Relaxed structures: Pmn21 Cu2ZnSiS4(010) on P63/mmc MoTe2(0001)

1 cell of Cu2ZnSiS4(010) on 4 of MoTe2(0001), with [001] along [1-100]; the film is strained by +0.7% and −2.6% in the plane and +1.1% along its normal. The learned potential PET-MAD placed the film on the substrate, for up to three pairs of terminations. DFT then relaxed up to 6 Å on each side of the interface, with the rest of the substrate held and the rest of the film rigid, and the same atoms of each slab alone.

The strained slab of Pmn21 Cu2ZnSiS4(010) alone (12 Cu, 24 S, 6 Si and 6 Zn atoms), relaxed in r2SCAN+rVV10:
48
Lattice="0 6.1415 0 -7.0916 0 0 0 0 30.72" pbc="T T F"
S -3.473 5.806 6.63
S -0.059 5.806 6.631
Cu -7.08 1.745 7.303
Cu -3.546 1.745 7.302
S -1.767 3.001 7.693
Si -1.766 5.169 7.734
Zn -5.311 5.206 7.91
S -5.313 2.837 8.063
Zn -1.768 2.042 9.834
S -1.766 5.848 9.777
Si -5.311 2.062 10.059
S -5.309 6.063 10.07
Cu -3.499 5.056 11.03
Cu -0.029 5.054 11.023
S -7.032 2.796 11.096
S -3.593 2.797 11.099
Cu -7.06 1.981 13.229
Cu -3.575 1.986 13.236
S -3.455 5.863 13.177
S -0.063 5.858 13.172
S -1.766 2.987 14.21
Si -1.758 5.127 14.253
Zn -5.311 5.136 14.395
S -5.32 2.796 14.463
Zn -1.765 2.064 16.329
S -1.776 5.866 16.255
Si -5.305 2.059 16.466
S -5.314 6.06 16.512
S -7 2.79 17.544
S -3.61 2.79 17.547
Cu -3.517 5.054 17.494
Cu -0.034 5.054 17.482
S -3.485 5.87 19.618
S -0.052 5.871 19.613
Cu -7.032 1.991 19.692
Cu -3.581 1.989 19.696
S -1.763 2.995 20.634
Si -1.766 5.135 20.654
S -5.31 2.79 20.945
Zn -5.314 5.131 20.883
S -1.771 5.916 22.639
Zn -1.765 2.162 22.803
Si -5.312 2.091 22.988
S -5.317 6.072 23.031
Cu -3.531 4.792 23.378
Cu -0.013 4.795 23.383
S -7.011 2.735 24.094
S -3.613 2.732 24.095
